Relaxed structures from a DFT study of one CO2 molecule in hydrogenated amorphous silicon carbonitride (SiCN:H) with 21% H (modelled as Si46N32C26H28)

They can include metastable forms, forms that only their symmetry keeps from distorting, and reference structures, such as a clean host or a free molecule. Many lattices were held, and may come from another functional. Learned potentials proposed many of the starting structures, and made any amorphous part.

A cell of the film with one added CO2 (27 C, 28 H, 32 N, 2 O and 46 Si atoms), relaxed in r2SCAN+rVV10:
135
Lattice="11.1336 0.1343 0.0898 0.134 11.1444 -0.0813 0.0886 -0.0813 11.3627" pbc="T T T"
O 2.058 5.259 0.19
C 9.528 6.24 0.205
H 4.336 6.59 0.228
H 1.169 1.528 0.257
H 8.719 1.584 0.337
H 3.448 3.192 0.264
H 10.217 5.435 0.482
Si 7.763 5.885 0.463
C 10.939 10.117 0.512
C 4.802 10.616 0.477
Si 1.558 10.283 0.607
N 6.995 7.418 0.855
C 1.647 0.911 1.023
Si 3.508 1.029 1.006
Si 6.262 3.474 1.031
C 8.249 10.246 1.046
C 9.689 7.533 1.051
Si 6.672 11.165 1.125
Si 4.104 8.829 1.247
N 7.612 4.498 1.521
N 6.433 1.815 1.567
Si 8.029 8.528 1.636
H 4.943 5.325 1.853
Si 9.843 10.607 1.883
H 1.047 6.238 1.974
C 2.463 9.387 1.985
H 3.95 3.917 2.146
C 4.987 4.273 2.183
N 10.264 0.975 2.696
Si 0.929 1.22 2.709
Si 10.109 7.232 2.728
N 4.816 8.212 2.736
N 6.306 10.849 2.72
C 3.779 1.278 2.815
N 0.495 6.335 2.825
Si 5.571 1.245 3.018
Si 8.431 4.561 3.15
N 10.459 9.09 3.159
N 1.587 2.916 3.28
N 9.887 3.688 3.345
Si 3.258 10.683 3.304
N 8.832 6.243 3.432
Si 1.135 9.245 3.389
Si 5.869 9.436 3.452
C 7.543 8.647 3.604
C 1.499 10.972 3.841
Si 9.746 2.024 3.95
Si 5.509 4.516 4.025
Si 3.068 2.45 4.147
N 3.015 6.122 4.073
H 10.099 9.323 4.098
H 8.142 9.437 4.072
Si 0.306 3.727 4.226
Si 4.32 7.261 4.156
Si 1.367 6.532 4.272
C 5.824 6.298 4.45
Si 7.571 6.997 4.408
C 4.532 10.174 4.517
C 7.211 3.953 4.577
N 5.781 1.526 4.664
N 1.292 8.192 4.767
N 11.059 2.4 5.077
N 8.686 1.423 5.2
C 4.19 3.757 5.201
Si 7.165 2.213 5.365
Si 4.527 0.621 5.5
N 2.904 1.363 5.518
Si 2.917 5.044 5.479
C 0.949 5.138 5.473
H 5.761 6.151 5.542
Si 1.469 0.289 5.671
H 9.869 4.537 5.917
N 8.093 6.547 6.028
C 3.917 7.907 6.022
H 6.42 8.901 6.096
Si 4.993 9.369 6.1
Si 7.698 4.836 6.254
Si 2.153 8.485 6.286
Si 10.009 2.012 6.374
C 9.252 3.881 6.537
N 11.128 0.589 6.629
N 2.3 10.159 6.63
H 4.245 7.094 6.675
H 3.195 5.592 6.828
H 7.662 7.103 6.77
N 6.456 2.175 6.992
Si 5.248 3.455 7.04
H 10.061 9.241 6.95
C 5.016 10.997 7.029
Si 0.59 5.799 7.415
H 8.747 11.115 7.425
N 6.38 4.726 7.502
C 1.079 7.653 7.633
Si 6.275 0.715 7.94
Si 3.347 10.84 7.866
H 2.361 2.023 8.029
H 1.623 4.988 8.125
Si 0.355 0.657 8.177
Si 9.679 3.957 8.244
Si 10.781 9.002 8.229
N 10.272 2.182 8.279
C 7.988 0.179 8.39
N 4.341 3.123 8.48
H 1.736 7.572 8.523
C 2.105 1.107 8.566
H 3.514 3.704 8.616
N 10.313 5.529 8.587
N 3.935 9.792 9.1
N 11.128 10.555 9.053
Si 8.769 1.8 9.224
N 8.321 3.493 9.173
Si 6.908 4.489 9.27
C 9.618 8.317 9.528
N 5.626 0.863 9.583
H 2.263 1.303 9.63
Si 8.334 9.825 9.644
Si 9.281 6.512 9.689
H 3.23 9.382 9.707
N 6.678 9.234 9.945
Si 4.965 2.414 9.971
C 7.377 6.102 9.962
Si 5.283 10.378 10.055
H 3.796 7.594 10.358
O 0.844 3.567 10.471
Si 10.132 10.866 10.515
N 6.064 3.593 10.601
Si 6.367 7.618 10.641
H 2.261 9.77 10.716
H 0.828 7.547 10.758
C 9.513 1.48 10.865
H 10.261 2.257 11.038
C 1.485 4.377 11.013
N 3.843 2.223 11.231
C 4.533 7.517 11.164
Si 10.676 8.376 11.184

A cell of the film with one added CO2 (27 C, 28 H, 32 N, 2 O and 46 Si atoms), relaxed in r2SCAN+rVV10:
135
Lattice="11.1336 0.1343 0.0898 0.134 11.1444 -0.0813 0.0886 -0.0813 11.3627" pbc="T T T"
H 3.137 3.076 0.032
C 9.525 6.224 0.149
H 1.146 1.54 0.289
H 4.312 6.648 0.275
H 10.25 5.436 0.382
Si 7.761 5.878 0.426
H 8.559 1.412 0.527
C 10.95 10.07 0.491
C 4.805 10.622 0.498
Si 1.554 10.284 0.62
N 6.986 7.391 0.863
C 1.636 0.909 1.041
Si 3.496 1.029 1.008
Si 6.24 3.474 1.028
C 9.686 7.511 1.012
C 8.23 10.199 1.051
Si 6.666 11.145 1.138
Si 4.116 8.865 1.301
N 7.592 4.503 1.492
N 6.415 1.81 1.569
Si 8.017 8.494 1.649
Si 9.841 10.545 1.844
H 4.962 5.332 1.873
H 1.055 6.236 1.917
C 2.46 9.404 2.015
H 3.955 3.932 2.16
C 4.995 4.28 2.207
N 10.256 0.925 2.585
Si 0.914 1.218 2.747
Si 10.12 7.219 2.683
N 6.322 10.85 2.745
C 3.764 1.263 2.821
N 0.516 6.337 2.776
N 4.829 8.227 2.78
Si 5.548 1.236 3.009
Si 8.416 4.587 3.091
N 10.461 9.074 3.131
N 1.647 2.959 3.226
N 9.874 3.713 3.19
Si 3.239 10.692 3.339
N 8.835 6.249 3.403
Si 1.129 9.249 3.399
Si 5.882 9.446 3.495
C 7.553 8.641 3.649
Si 9.674 2.034 3.712
C 1.47 10.971 3.893
Si 5.529 4.53 4.05
Si 3.084 2.471 4.131
Si 0.303 3.727 4.091
N 3.028 6.135 4.068
H 10.077 9.293 4.062
H 8.166 9.437 4.085
Si 1.374 6.529 4.234
Si 4.335 7.269 4.193
Si 7.606 6.979 4.439
C 5.846 6.308 4.502
C 4.524 10.19 4.545
N 5.745 1.543 4.65
C 7.248 3.948 4.57
N 11.028 2.316 4.781
N 1.28 8.183 4.761
N 8.659 1.42 5.013
C 4.205 3.771 5.213
Si 7.148 2.196 5.309
C 0.915 5.115 5.397
Si 4.516 0.638 5.517
N 2.895 1.397 5.522
Si 2.896 5.039 5.458
H 5.795 6.15 5.594
Si 1.463 0.345 5.715
H 10.045 4.36 6.037
N 8.202 6.45 6.023
C 3.903 7.931 6.042
Si 9.991 1.995 6.082
H 6.417 8.898 6.129
Si 4.995 9.383 6.128
Si 7.789 4.746 6.258
Si 2.133 8.502 6.283
C 9.369 3.713 6.61
N 11.16 0.885 6.733
H 4.205 7.119 6.71
N 2.239 10.189 6.659
H 3.11 5.625 6.788
H 7.857 7.002 6.812
H 10.124 9.372 6.929
N 6.504 2.161 6.952
Si 5.29 3.448 7.029
C 5.021 11.021 7.048
Si 0.525 5.807 7.362
N 6.452 4.688 7.493
H 8.826 11.193 7.486
C 1.052 7.662 7.613
H 2.331 1.994 7.903
Si 3.341 10.855 7.882
Si 6.314 0.735 7.956
H 1.529 4.932 8.025
Si 10.797 9.076 8.227
Si 0.339 0.832 8.32
C 8.037 0.235 8.433
H 3.382 3.217 8.411
Si 9.777 3.859 8.36
N 4.387 3.103 8.463
N 10.261 5.53 8.53
H 1.707 7.556 8.499
C 2.144 1.144 8.565
N 10.442 2.302 8.825
O 3.735 5.964 8.995
N 3.93 9.814 9.117
N 11.113 10.636 9.067
N 8.336 3.517 9.233
Si 6.925 4.497 9.272
Si 8.812 1.848 9.412
C 9.617 8.335 9.483
N 5.662 0.862 9.608
H 2.379 1.438 9.59
Si 9.26 6.524 9.638
Si 8.337 9.836 9.645
H 3.216 9.431 9.733
C 3.099 5.425 9.81
C 7.349 6.128 9.944
N 6.677 9.242 9.947
Si 4.973 2.405 9.976
Si 5.29 10.388 10.069
H 3.796 7.735 10.443
N 6.049 3.604 10.598
O 2.459 4.902 10.642
Si 10.109 10.87 10.553
H 0.821 7.501 10.716
Si 6.358 7.634 10.655
H 2.281 9.752 10.747
C 9.374 1.43 11.091
Si 10.677 8.349 11.142
N 3.821 2.189 11.204
C 4.534 7.581 11.23
H 10.089 2.211 11.362

A cell of the film with one added CO2 (27 C, 28 H, 32 N, 2 O and 46 Si atoms), relaxed in r2SCAN+rVV10:
135
Lattice="11.3335 0.0023 -0.0803 0.0021 11.3326 0.0532 -0.0801 0.0533 11.3846" pbc="T T T"
C 6.926 3.212 0.135
H 10.318 8.059 0.117
N 0.317 1.194 0.203
H 0.283 5.012 0.409
Si 2.72 4.596 0.594
H 6.831 4.155 0.686
Si 10.498 4.096 0.822
H 2.653 10.961 0.803
C 2.524 2.888 1.048
H 8.457 5.578 1.018
O 4.929 7.837 1.069
C 3.825 8.212 1.062
O 2.703 8.546 1.074
N 7.047 0.032 1.275
N 4.884 1.453 1.324
N 9.17 1.544 1.349
Si 6.512 1.793 1.421
C 10.17 10.442 1.445
Si 10.852 1.133 1.644
H 1.543 3.05 1.645
C 9.087 4.987 1.694
N 11.198 3.057 1.969
Si 8.63 11.324 1.968
C 2.612 5.47 2.249
H 10.556 9.725 2.188
Si 3.715 2.196 2.319
H 9.595 5.726 2.347
H 1.722 6.117 2.287
H 3.469 6.142 2.409
H 6.672 8.215 2.419
N 7.022 2.592 2.826
H 1.948 0.647 2.87
N 2.961 0.769 2.89
Si 8.071 4.073 3.031
H 6.081 5.351 2.979
H 8.3 8.32 3.098
H 2.299 8.545 3.343
C 7.23 8.326 3.354
C 11.193 0.932 3.598
Si 10.914 2.838 3.623
N 4.202 3.359 3.621
C 6.754 5.126 3.836
C 8.275 11.26 3.769
Si 2.728 4.367 3.887
N 4.932 9.965 3.92
Si 7.855 1.77 4.136
Si 6.76 9.994 4.11
Si 3.763 11.299 4.24
C 9.147 3.17 4.274
N 2.498 8.482 4.341
C 1.303 3.306 4.538
Si 10.108 11.001 4.493
Si 6.912 6.928 4.578
Si 5.689 3.674 4.675
H 4.664 0.973 4.788
H 2.404 6.456 4.802
Si 4.202 8.649 4.858
N 10.841 9.382 4.886
Si 1.191 1.377 5.002
N 2.925 5.611 5.078
N 5.215 7.212 5.11
N 6.719 2.245 5.418
C 2.256 11.164 5.392
Si 1.322 9.267 5.464
N 8.306 7.237 5.681
N 6.922 10.081 5.835
N 10.477 4.756 5.935
Si 9.832 8.209 5.884
N 9.675 0.171 6.018
Si 9.001 3.92 6.009
Si 4.283 6.012 6.048
H 10.893 7.232 6.077
Si 0.622 3.853 6.217
N 5.134 4.527 6.158
H 10.566 5.579 6.519
C 4.077 9.271 6.549
C 0.45 2.02 6.645
Si 8.366 10.561 6.648
H 3.322 3.074 6.715
N 7.75 4.882 6.878
N 1.523 8.505 6.974
Si 5.668 10.039 7.025
Si 3.067 10.804 7.009
Si 10.172 1.437 7.069
Si 7.357 1.888 7.065
N 8.934 2.588 7.079
Si 8.379 6.419 7.267
H 1.603 5.826 7.354
C 9.144 9.093 7.447
Si 6.198 4.347 7.505
N 7.687 0.292 7.717
C 3.173 2.721 7.74
C 1.206 4.87 7.696
H 9.8 6.4 7.651
N 3.852 6.639 7.694
Si 3.059 8.251 7.657
C 4.621 0.037 7.839
Si 1.638 1.686 8.016
H 10.085 9.373 7.989
C 6.232 2.679 8.158
H 0.269 5.095 8.231
Si 4.627 1.784 8.331
C 1.751 11.169 8.305
N 6.212 9.254 8.495
N 7.725 7.009 8.748
C 10.293 0.824 8.835
Si 7.826 8.709 8.839
Si 0.099 10.784 8.832
Si 2.253 3.952 8.891
N 5.594 4.885 9.098
Si 8.638 0.163 9.163
H 6.972 6.497 9.201
Si 4.354 6.057 9.273
N 3.326 9.064 9.332
Si 4.863 10.001 9.273
H 7.081 1.638 9.557
C 1.268 2.569 9.616
Si 5.885 3.288 9.902
Si 2.122 10.206 9.915
N 4.59 2.092 10.078
Si 10.943 2.093 10.125
H 2.137 6.041 10.131
H 4.851 7.172 10.089
C 2.888 5.226 10.218
N 0.339 9.809 10.195
C 8.473 9.853 10.205
C 7.739 1.167 10.275
N 5.403 10.715 10.727
N 9.852 3.3 10.752
C 2.746 0.09 11.129
Si 7.075 10.946 11.072
Si 4.436 0.763 11.177
Si 1.828 1.7 11.174
Si 10.167 9.567 11.2
Si 8.479 2.421 11.325

A cell of the film with one added CO2 (27 C, 28 H, 32 N, 2 O and 46 Si atoms), relaxed in r2SCAN+rVV10:
135
Lattice="11.3335 0.0023 -0.0803 0.0021 11.3326 0.0532 -0.0801 0.0533 11.3846" pbc="T T T"
C 6.919 3.201 0.142
H 10.275 8.064 0.083
N 0.315 1.194 0.211
H 0.154 5.103 0.385
Si 2.824 4.558 0.599
H 6.82 4.143 0.693
Si 10.464 4.12 0.813
H 2.672 10.911 0.814
H 8.381 5.53 0.994
C 2.536 2.867 1.056
N 7.053 0.034 1.271
N 4.884 1.436 1.331
N 9.172 1.557 1.361
Si 6.509 1.785 1.427
O 1.422 8.354 1.384
C 10.155 10.443 1.436
H 1.549 3.07 1.634
Si 10.853 1.153 1.65
C 9.025 4.963 1.677
N 11.203 3.097 1.961
C 0.613 7.804 2.029
Si 8.631 11.333 1.967
C 2.57 5.417 2.232
H 1.492 5.643 2.201
H 10.505 9.74 2.205
Si 3.721 2.177 2.333
H 9.517 5.723 2.311
H 3.092 6.369 2.377
H 6.564 8.216 2.434
O 11.161 7.249 2.606
N 7.016 2.579 2.835
H 1.953 0.635 2.884
N 2.966 0.756 2.906
Si 8.054 4.064 3.032
H 6.063 5.34 2.994
H 8.241 8.297 3.004
C 7.191 8.319 3.331
H 2.444 8.752 3.332
C 11.201 0.951 3.593
Si 10.924 2.863 3.618
N 4.219 3.34 3.634
C 6.746 5.12 3.844
C 8.284 11.257 3.769
Si 2.762 4.363 3.891
N 4.945 9.978 3.945
Si 7.862 1.768 4.142
Si 6.766 9.994 4.114
C 9.15 3.176 4.273
N 2.526 8.509 4.32
Si 3.776 11.304 4.261
C 1.321 3.312 4.54
Si 10.119 11.015 4.493
Si 6.915 6.926 4.575
Si 5.697 3.667 4.689
H 4.667 0.988 4.806
H 2.434 6.461 4.777
Si 4.223 8.655 4.875
N 10.861 9.407 4.887
Si 1.201 1.387 5.003
N 2.95 5.619 5.072
N 5.231 7.218 5.131
N 6.729 2.243 5.427
C 2.263 11.168 5.402
Si 1.342 9.28 5.457
N 8.317 7.243 5.663
N 6.935 10.079 5.839
N 10.491 4.753 5.943
Si 9.846 8.216 5.866
N 9.677 0.188 6.014
Si 9.01 3.924 6.01
H 10.905 7.234 6.042
Si 4.3 6.013 6.06
Si 0.638 3.856 6.223
N 5.141 4.524 6.171
H 10.579 5.582 6.519
C 0.459 2.024 6.648
C 4.09 9.271 6.563
Si 8.377 10.566 6.646
H 3.333 3.068 6.721
N 7.76 4.888 6.876
N 1.542 8.486 6.949
Si 5.681 10.041 7.033
Si 3.077 10.802 7.018
Si 10.179 1.446 7.071
Si 7.365 1.891 7.071
N 8.941 2.596 7.085
Si 8.392 6.429 7.252
H 1.626 5.822 7.369
C 9.158 9.097 7.437
Si 6.211 4.349 7.514
H 9.815 6.416 7.631
N 7.693 0.293 7.717
C 3.182 2.713 7.745
C 1.224 4.867 7.709
N 3.87 6.638 7.71
Si 3.069 8.246 7.659
C 4.633 11.365 7.901
Si 1.645 1.68 8.019
H 10.101 9.367 7.982
C 6.238 2.679 8.166
H 0.286 5.096 8.239
Si 4.635 1.777 8.338
C 1.756 11.162 8.309
N 6.22 9.247 8.498
N 7.746 7.011 8.74
C 10.299 0.829 8.836
Si 7.837 8.71 8.832
Si 0.102 10.789 8.832
Si 2.269 3.94 8.901
N 5.614 4.888 9.109
Si 8.643 0.168 9.162
H 6.998 6.492 9.195
Si 4.375 6.061 9.291
N 3.324 9.054 9.328
Si 4.866 9.985 9.279
H 7.09 1.642 9.559
C 1.28 2.558 9.625
Si 5.886 3.281 9.909
Si 2.123 10.19 9.917
N 4.592 2.079 10.085
Si 10.947 2.097 10.13
H 4.85 7.164 10.15
C 2.928 5.199 10.228
H 2.176 6.018 10.19
N 0.331 9.804 10.189
C 8.475 9.858 10.196
C 7.745 1.166 10.277
N 9.847 3.295 10.747
N 5.411 10.704 10.727
C 2.747 0.061 11.142
Si 7.078 10.946 11.068
Si 4.438 0.742 11.184
Si 1.831 1.678 11.185
Si 10.154 9.579 11.183
Si 8.478 2.421 11.329

A cell of the film with one added CO2 (27 C, 28 H, 32 N, 2 O and 46 Si atoms), relaxed in r2SCAN+rVV10:
135
Lattice="11.3335 0.0023 -0.0803 0.0021 11.3326 0.0532 -0.0801 0.0533 11.3846" pbc="T T T"
C 6.963 3.187 0.128
H 10.344 8.041 0.096
N 0.357 1.179 0.199
O 7.018 7.497 0.159
H 0.259 5.024 0.368
Si 2.768 4.593 0.586
C 6.161 6.822 0.569
H 6.864 4.116 0.697
Si 10.524 4.082 0.804
H 2.703 10.913 0.803
C 2.571 2.881 1.034
H 8.495 5.548 0.995
O 5.328 6.133 1.022
N 7.087 0.01 1.261
N 4.922 1.43 1.319
N 9.207 1.526 1.341
Si 6.55 1.769 1.414
C 10.203 10.419 1.432
Si 10.889 1.124 1.637
H 1.591 3.048 1.628
C 9.111 4.962 1.684
N 11.235 3.053 1.954
Si 8.669 11.305 1.957
C 2.528 5.459 2.227
H 1.498 5.851 2.246
H 10.585 9.7 2.174
Si 3.756 2.189 2.309
H 9.619 5.708 2.328
H 3.18 6.331 2.361
H 6.523 8.259 2.474
N 7.056 2.573 2.818
H 1.982 0.649 2.864
N 2.995 0.768 2.885
H 8.23 8.294 2.946
Si 8.1 4.055 3.027
H 6.099 5.313 3.001
C 7.201 8.316 3.332
H 2.365 8.54 3.313
C 11.229 0.926 3.585
Si 10.951 2.832 3.61
N 4.24 3.36 3.604
C 6.79 5.107 3.841
C 8.311 11.244 3.759
Si 2.761 4.368 3.864
N 4.969 9.974 3.927
Si 7.89 1.756 4.13
Si 6.792 9.994 4.11
Si 3.798 11.302 4.236
C 9.183 3.154 4.264
N 2.539 8.48 4.317
C 1.342 3.297 4.526
Si 10.145 10.995 4.481
Si 6.939 6.915 4.567
Si 5.723 3.664 4.675
H 4.69 0.983 4.786
H 2.446 6.458 4.776
Si 4.239 8.646 4.847
N 10.88 9.38 4.865
Si 1.227 1.372 4.991
N 2.96 5.609 5.055
N 5.249 7.206 5.107
N 6.754 2.234 5.414
Si 1.359 9.264 5.44
C 2.29 11.157 5.383
N 8.346 7.231 5.645
N 6.958 10.072 5.831
N 10.513 4.745 5.919
Si 9.871 8.204 5.856
N 9.71 0.168 6.004
Si 9.037 3.908 5.998
Si 4.313 6.003 6.033
H 10.929 7.221 6.038
Si 0.658 3.843 6.203
N 5.163 4.519 6.156
H 10.603 5.567 6.504
C 4.111 9.261 6.54
C 0.486 2.011 6.633
Si 8.404 10.555 6.636
H 3.36 3.063 6.709
N 7.785 4.875 6.861
N 1.556 8.495 6.947
Si 5.703 10.027 7.019
Si 3.102 10.794 7
Si 10.208 1.43 7.059
Si 7.392 1.881 7.061
N 8.97 2.581 7.074
Si 8.419 6.415 7.231
H 1.637 5.81 7.352
C 9.184 9.084 7.424
Si 6.234 4.344 7.501
H 9.841 6.4 7.615
Si 3.087 8.241 7.639
N 7.723 0.285 7.706
C 3.208 2.707 7.733
C 1.237 4.852 7.688
N 3.874 6.625 7.675
C 4.66 11.357 7.885
Si 1.673 1.671 8.004
H 10.128 9.358 7.966
C 6.265 2.676 8.154
H 0.299 5.076 8.219
Si 4.662 1.77 8.325
C 1.785 11.157 8.294
N 6.247 9.238 8.485
N 7.766 7 8.709
C 10.332 0.813 8.823
Si 7.866 8.698 8.821
Si 0.133 10.769 8.82
Si 2.281 3.933 8.884
Si 8.677 0.153 9.149
N 5.629 4.886 9.103
Si 4.361 6.037 9.25
H 7.012 6.485 9.155
N 3.354 9.051 9.311
Si 4.896 9.98 9.265
H 7.114 1.623 9.55
C 1.306 2.546 9.609
Si 5.915 3.272 9.9
Si 2.159 10.192 9.899
N 4.625 2.069 10.074
Si 10.981 2.075 10.117
H 2.155 6.02 10.117
H 4.813 7.184 10.053
C 2.911 5.209 10.203
N 0.375 9.792 10.184
C 8.518 9.847 10.179
C 7.773 1.149 10.262
N 9.883 3.276 10.738
N 5.444 10.69 10.718
C 2.784 0.058 11.129
Si 7.115 10.926 11.056
Si 4.475 0.734 11.174
Si 1.869 1.679 11.17
Si 10.195 9.551 11.183
Si 8.514 2.398 11.314

A cell of the film with one added CO2 (27 C, 28 H, 32 N, 2 O and 46 Si atoms), relaxed in r2SCAN+rVV10:
135
Lattice="11.3335 0.0023 -0.0803 0.0021 11.3326 0.0532 -0.0801 0.0533 11.3846" pbc="T T T"
Si 8.546 2.359 -0.034
N 0.298 1.161 0.223
C 6.922 3.222 0.156
H 10.322 8.098 0.19
H 0.479 4.837 0.458
Si 2.511 4.618 0.601
H 6.84 4.164 0.714
H 2.656 10.921 0.827
Si 10.525 4.037 0.872
C 2.495 2.888 1.065
N 7.023 0.027 1.284
N 4.87 1.458 1.343
N 9.149 1.533 1.374
Si 6.499 1.794 1.441
H 8.632 5.738 1.387
C 10.143 10.444 1.461
Si 10.834 1.104 1.669
H 1.534 2.979 1.688
C 9.222 4.963 1.865
N 11.191 2.988 2.008
Si 8.601 11.318 1.985
H 10.515 9.708 2.192
Si 3.696 2.217 2.323
C 2.517 5.489 2.264
H 3.381 6.171 2.345
H 1.635 6.14 2.368
H 6.493 8.23 2.413
H 9.827 5.495 2.63
H 1.928 0.669 2.88
N 2.94 0.795 2.911
N 7.013 2.577 2.853
H 6.093 5.3 2.952
H 8.174 8.301 2.969
Si 8.083 4.036 3.091
C 7.127 8.323 3.306
H 2.292 8.545 3.338
C 11.177 0.903 3.62
N 4.176 3.38 3.626
Si 10.895 2.797 3.663
C 6.742 5.112 3.835
C 8.245 11.237 3.782
Si 2.693 4.382 3.895
N 4.895 9.981 3.94
Si 6.716 9.99 4.109
Si 7.827 1.74 4.17
C 9.133 3.113 4.325
N 2.469 8.484 4.341
Si 3.735 11.315 4.256
Si 6.866 6.927 4.542
Si 10.083 10.993 4.507
C 1.279 3.301 4.56
Si 5.659 3.677 4.685
H 4.63 0.988 4.817
H 2.373 6.468 4.814
Si 4.17 8.653 4.863
N 10.818 9.384 4.892
Si 1.169 1.369 5.025
N 2.885 5.619 5.096
N 5.182 7.211 5.117
N 6.691 2.237 5.443
C 2.229 11.161 5.405
Si 1.299 9.27 5.468
N 8.286 7.242 5.609
N 6.883 10.085 5.836
N 10.437 4.754 5.942
Si 9.803 8.213 5.864
N 9.632 0.194 6.017
Si 8.972 3.899 6.037
Si 4.246 6.015 6.066
H 10.854 7.23 6.085
Si 0.587 3.851 6.23
N 5.096 4.528 6.166
H 10.531 5.574 6.531
C 4.044 9.272 6.557
Si 8.327 10.577 6.637
C 0.419 2.017 6.663
H 3.291 3.08 6.737
N 7.702 4.872 6.852
N 1.495 8.505 6.976
Si 5.625 10.058 7.026
Si 3.036 10.804 7.02
Si 10.143 1.438 7.089
Si 7.326 1.892 7.093
N 8.906 2.593 7.135
Si 8.315 6.424 7.178
H 1.562 5.818 7.379
C 9.114 9.108 7.42
Si 6.152 4.346 7.519
H 9.709 6.425 7.648
N 7.657 0.292 7.728
C 1.156 4.861 7.712
N 3.819 6.641 7.719
Si 3.03 8.252 7.669
C 4.584 0.05 7.847
C 3.139 2.728 7.762
Si 1.61 1.683 8.032
H 10.057 9.389 7.958
C 6.202 2.685 8.184
H 0.219 5.089 8.245
C 1.725 11.168 8.317
Si 4.594 1.793 8.354
N 6.173 9.288 8.495
N 7.576 7.054 8.592
C 10.27 0.81 8.849
Si 7.783 8.747 8.784
Si 0.077 10.773 8.841
Si 2.203 3.95 8.91
H 6.711 6.655 8.945
N 5.54 4.888 9.113
Si 8.614 0.16 9.169
Si 4.286 6.051 9.318
N 3.298 9.069 9.335
Si 4.829 10.013 9.285
H 7.06 1.638 9.584
C 1.243 2.549 9.639
Si 5.854 3.3 9.928
Si 2.104 10.205 9.925
N 4.567 2.092 10.103
Si 10.926 2.066 10.149
H 2.05 6.042 10.078
C 2.798 5.233 10.226
H 4.78 7.158 10.16
N 0.318 9.801 10.208
C 8.451 9.838 10.196
C 7.728 1.163 10.29
O 9.587 6.122 10.313
C 8.534 6.469 10.69
N 5.386 10.721 10.733
N 9.856 3.281 10.8
Si 7.053 10.939 11.081
C 2.732 0.07 11.155
Si 4.419 0.759 11.2
Si 1.808 1.685 11.202
Si 10.148 9.584 11.211
O 7.55 6.78 11.256
